Relaxed structures from a DFT study of CO2 adsorbed on Al/Sc-terminated Al3Sc(111)

They can include metastable forms and reference structures, such as a clean host or a free molecule. Learned potentials proposed many of the starting structures, and made any amorphous part.

A slab (Al48CO2Sc16), relaxed in rev-vdW-DF2 with the first 32 atoms held:
67
Lattice="11.5808 0 0 -5.7904 10.0292 0 0 0 22.5" pbc="T T F"
Sc 0 0 6
Al 2.895 0 6
Sc 5.79 0 6
Al 8.686 0 6
Al -1.448 2.507 6
Al 1.448 2.507 6
Al 4.343 2.507 6
Al 7.238 2.507 6
Sc -2.895 5.015 6
Al 0 5.015 6
Sc 2.895 5.015 6
Al 5.79 5.015 6
Al -4.343 7.522 6
Al -1.448 7.522 6
Al 1.448 7.522 6
Al 4.343 7.522 6
Al 1.448 0.836 8.364
Al 4.343 0.836 8.364
Al 7.238 0.836 8.364
Al 10.133 0.836 8.364
Sc 0 3.343 8.364
Al 2.895 3.343 8.364
Sc 5.79 3.343 8.364
Al 8.686 3.343 8.364
Al -1.448 5.85 8.364
Al 1.448 5.85 8.364
Al 4.343 5.85 8.364
Al 7.238 5.85 8.364
Sc -2.895 8.358 8.364
Al 0 8.358 8.364
Sc 2.895 8.358 8.364
Al 5.79 8.358 8.364
Al 1.409 4.162 10.745
Al 4.341 4.218 10.701
Al 7.209 4.187 10.745
Sc 0.01 6.67 10.709
Sc 5.81 6.7 10.743
Al 2.901 6.755 10.739
Al -4.33 9.182 10.73
Al 1.455 9.171 10.723
Al 4.331 9.187 10.745
Al -0.004 1.702 10.772
Sc 2.88 1.667 10.751
Al 5.783 1.725 10.829
Sc 8.652 1.667 10.787
Al -1.433 4.145 10.765
Al -2.879 6.719 10.766
Al -1.473 9.184 10.808
Sc 8.684 4.991 13.047
Sc 2.857 5.104 12.994
Sc -5.744 10.021 13.045
Al 4.209 2.792 13.104
Sc 0.083 9.941 13.117
Al 1.419 2.551 13.238
Al 5.792 5.02 13.22
Al -1.427 7.404 13.195
Al 1.497 7.52 13.221
Al 3.012 9.896 13.159
Al -1.427 2.502 13.305
Al -0.016 4.965 13.262
Al 4.381 7.52 13.28
Al -4.256 7.556 13.267
Al -2.898 9.993 13.332
Al 7.277 2.569 13.378
C 4.943 1.541 14.413
O 4.32 0.363 14.63
O 6.277 1.463 14.649

A slab (Al48CO2Sc16), relaxed in rev-vdW-DF2 with the first 32 atoms held:
67
Lattice="11.5808 0 0 -5.7904 10.0292 0 0 0 22.5" pbc="T T F"
Sc 0 0 6
Al 2.895 0 6
Sc 5.79 0 6
Al 8.686 0 6
Al -1.448 2.507 6
Al 1.448 2.507 6
Al 4.343 2.507 6
Al 7.238 2.507 6
Sc -2.895 5.015 6
Al 0 5.015 6
Sc 2.895 5.015 6
Al 5.79 5.015 6
Al -4.343 7.522 6
Al -1.448 7.522 6
Al 1.448 7.522 6
Al 4.343 7.522 6
Al 1.448 0.836 8.364
Al 4.343 0.836 8.364
Al 7.238 0.836 8.364
Al 10.133 0.836 8.364
Sc 0 3.343 8.364
Al 2.895 3.343 8.364
Sc 5.79 3.343 8.364
Al 8.686 3.343 8.364
Al -1.448 5.85 8.364
Al 1.448 5.85 8.364
Al 4.343 5.85 8.364
Al 7.238 5.85 8.364
Sc -2.895 8.358 8.364
Al 0 8.358 8.364
Sc 2.895 8.358 8.364
Al 5.79 8.358 8.364
Sc 2.889 1.684 10.7
Sc 8.69 1.699 10.696
Al -2.931 6.691 10.726
Al 2.897 6.698 10.727
Sc 5.768 6.687 10.741
Al 0.002 1.728 10.763
Al 5.79 1.679 10.789
Al -1.428 4.176 10.751
Al 1.421 4.175 10.755
Al 4.369 4.152 10.755
Al 7.189 4.154 10.752
Sc -0.012 6.7 10.781
Al -4.326 9.181 10.764
Al -1.478 9.187 10.822
Al 1.479 9.177 10.827
Al 4.319 9.198 10.758
Sc 0.011 0.019 13.047
Sc 2.905 5.006 13.034
Sc 8.649 4.982 13.026
Al 8.773 0.053 13.135
Al 2.857 0.042 13.169
Al -1.413 2.544 13.25
Al 1.436 2.53 13.246
Al 7.217 2.514 13.235
Al 0.002 4.982 13.196
Al 5.777 4.965 13.233
Al -1.693 7.511 13.236
Al 4.313 7.549 13.244
Al 7.197 7.508 13.234
Sc 0.035 10 13.18
Al 4.361 2.523 13.25
Al 1.572 7.492 13.288
O 0.638 8.465 14.566
C -0.703 8.026 14.951
O -0.996 8.034 16.114

A slab (Al48CO2Sc16), relaxed in rev-vdW-DF2 with the first 32 atoms held:
67
Lattice="11.5808 0 0 -5.7904 10.0292 0 0 0 22.5" pbc="T T F"
Sc 0 0 6
Al 2.895 0 6
Sc 5.79 0 6
Al 8.686 0 6
Al -1.448 2.507 6
Al 1.448 2.507 6
Al 4.343 2.507 6
Al 7.238 2.507 6
Sc -2.895 5.015 6
Al 0 5.015 6
Sc 2.895 5.015 6
Al 5.79 5.015 6
Al -4.343 7.522 6
Al -1.448 7.522 6
Al 1.448 7.522 6
Al 4.343 7.522 6
Al 1.448 0.836 8.364
Al 4.343 0.836 8.364
Al 7.238 0.836 8.364
Al 10.133 0.836 8.364
Sc 0 3.343 8.364
Al 2.895 3.343 8.364
Sc 5.79 3.343 8.364
Al 8.686 3.343 8.364
Al -1.448 5.85 8.364
Al 1.448 5.85 8.364
Al 4.343 5.85 8.364
Al 7.238 5.85 8.364
Sc -2.895 8.358 8.364
Al 0 8.358 8.364
Sc 2.895 8.358 8.364
Al 5.79 8.358 8.364
Sc 2.894 1.673 10.671
Sc 8.681 1.702 10.713
Al -1.433 4.195 10.726
Al 7.217 4.193 10.721
Al -2.898 6.717 10.743
Al 2.895 6.673 10.709
Al 1.449 9.203 10.733
Al 4.332 9.198 10.741
Al -0.026 1.682 10.833
Al 5.803 1.682 10.831
Al 1.429 4.167 10.806
Al 4.352 4.168 10.797
Sc 0 6.686 10.772
Sc 5.791 6.678 10.761
Al -4.339 9.191 10.787
Al -1.459 9.196 10.79
Sc 8.68 5.014 13.029
Sc 2.892 5.157 13.124
Al 2.871 8.43 13.083
Sc 0.092 9.965 13.142
Sc 5.686 9.962 13.144
Al 2.886 0.043 13.231
Al 1.468 2.473 13.198
Al 4.313 2.483 13.208
Al -1.469 2.575 13.211
Al 7.249 2.575 13.207
Al -0.005 4.795 13.234
Al 5.779 4.792 13.231
Al -4.202 7.633 13.198
Al -1.593 7.628 13.185
Al 4.975 7.135 13.93
Al 0.795 7.13 14.003
C 8.679 0.191 14.142
O 7.556 0.888 14.248
O 9.805 0.885 14.247

A slab (Al48CO2Sc16), relaxed in rev-vdW-DF2 with the first 32 atoms held:
67
Lattice="11.5808 0 0 -5.7904 10.0292 0 0 0 22.5" pbc="T T F"
Sc 0 0 6
Al 2.895 0 6
Sc 5.79 0 6
Al 8.686 0 6
Al -1.448 2.507 6
Al 1.448 2.507 6
Al 4.343 2.507 6
Al 7.238 2.507 6
Sc -2.895 5.015 6
Al 0 5.015 6
Sc 2.895 5.015 6
Al 5.79 5.015 6
Al -4.343 7.522 6
Al -1.448 7.522 6
Al 1.448 7.522 6
Al 4.343 7.522 6
Al 1.448 0.836 8.364
Al 4.343 0.836 8.364
Al 7.238 0.836 8.364
Al 10.133 0.836 8.364
Sc 0 3.343 8.364
Al 2.895 3.343 8.364
Sc 5.79 3.343 8.364
Al 8.686 3.343 8.364
Al -1.448 5.85 8.364
Al 1.448 5.85 8.364
Al 4.343 5.85 8.364
Al 7.238 5.85 8.364
Sc -2.895 8.358 8.364
Al 0 8.358 8.364
Sc 2.895 8.358 8.364
Al 5.79 8.358 8.364
Sc 8.684 1.648 10.742
Al -0.022 1.693 10.745
Al 5.79 1.685 10.746
Al 7.181 4.139 10.74
Al -1.482 4.161 10.701
Al 4.365 4.184 10.723
Al -2.9 6.728 10.745
Sc 5.809 6.686 10.708
Al 1.463 9.188 10.73
Sc 2.882 1.703 10.786
Al 1.398 4.158 10.83
Sc -0.003 6.701 10.75
Al 2.89 6.713 10.808
Al -4.306 9.198 10.765
Al -1.476 9.181 10.773
Al 4.323 9.164 10.766
Sc 0.02 0.013 13.047
Sc 8.588 5.003 12.994
Sc 0.031 9.993 13.046
Al -0.314 4.989 13.107
Sc 3.013 4.987 13.118
Al 4.517 2.472 13.159
Al 10.129 2.503 13.22
Al 5.816 4.973 13.221
Al -1.5 7.524 13.239
Al 4.456 7.564 13.195
Al 7.258 2.474 13.28
Al 1.478 7.543 13.332
Al -4.308 7.561 13.262
Al 2.909 9.938 13.267
Al -2.881 10.015 13.306
Al 1.413 2.442 13.378
C 1.137 4.977 14.414
O 1.872 3.862 14.649
O 1.846 6.106 14.63

A slab (Al48CO2Sc16), relaxed in rev-vdW-DF2 with the first 32 atoms held:
67
Lattice="11.5808 0 0 -5.7904 10.0292 0 0 0 22.5" pbc="T T F"
Sc 0 0 6
Al 2.895 0 6
Sc 5.79 0 6
Al 8.686 0 6
Al -1.448 2.507 6
Al 1.448 2.507 6
Al 4.343 2.507 6
Al 7.238 2.507 6
Sc -2.895 5.015 6
Al 0 5.015 6
Sc 2.895 5.015 6
Al 5.79 5.015 6
Al -4.343 7.522 6
Al -1.448 7.522 6
Al 1.448 7.522 6
Al 4.343 7.522 6
Al 1.448 0.836 8.364
Al 4.343 0.836 8.364
Al 7.238 0.836 8.364
Al 10.133 0.836 8.364
Sc 0 3.343 8.364
Al 2.895 3.343 8.364
Sc 5.79 3.343 8.364
Al 8.686 3.343 8.364
Al -1.448 5.85 8.364
Al 1.448 5.85 8.364
Al 4.343 5.85 8.364
Al 7.238 5.85 8.364
Sc -2.895 8.358 8.364
Al 0 8.358 8.364
Sc 2.895 8.358 8.364
Al 5.79 8.358 8.364
Sc 2.882 1.672 10.711
Al -1.436 4.167 10.746
Al 4.355 4.175 10.75
Al 7.211 4.185 10.736
Sc -0.01 6.683 10.724
Sc 5.789 6.683 10.727
Al 4.324 9.178 10.749
Al -0.009 1.707 10.764
Al 5.794 1.711 10.816
Sc 8.669 1.686 10.771
Al 1.407 4.16 10.768
Al -2.893 6.74 10.762
Al 2.89 6.734 10.776
Al -4.32 9.177 10.758
Al -1.46 9.19 10.783
Al 1.448 9.194 10.778
Sc -2.882 5.027 13.022
Sc 2.894 5.02 13.05
Al 4.314 2.582 13.131
Al 2.971 9.919 13.13
Sc -5.778 10.022 13.052
Sc 5.808 0.025 13.227
Al -1.401 2.537 13.217
Al 5.807 4.975 13.219
Al -4.316 7.535 13.248
Al -1.483 7.514 13.249
Al 1.484 7.506 13.203
Al -2.927 9.975 13.191
Al 1.432 2.514 13.27
Al -0.005 4.992 13.265
Al 4.348 7.508 13.268
Al 7.29 2.604 13.495
C 6.666 1.227 14.915
O 6.02 0.263 15.391
O 7.289 2.202 15.453
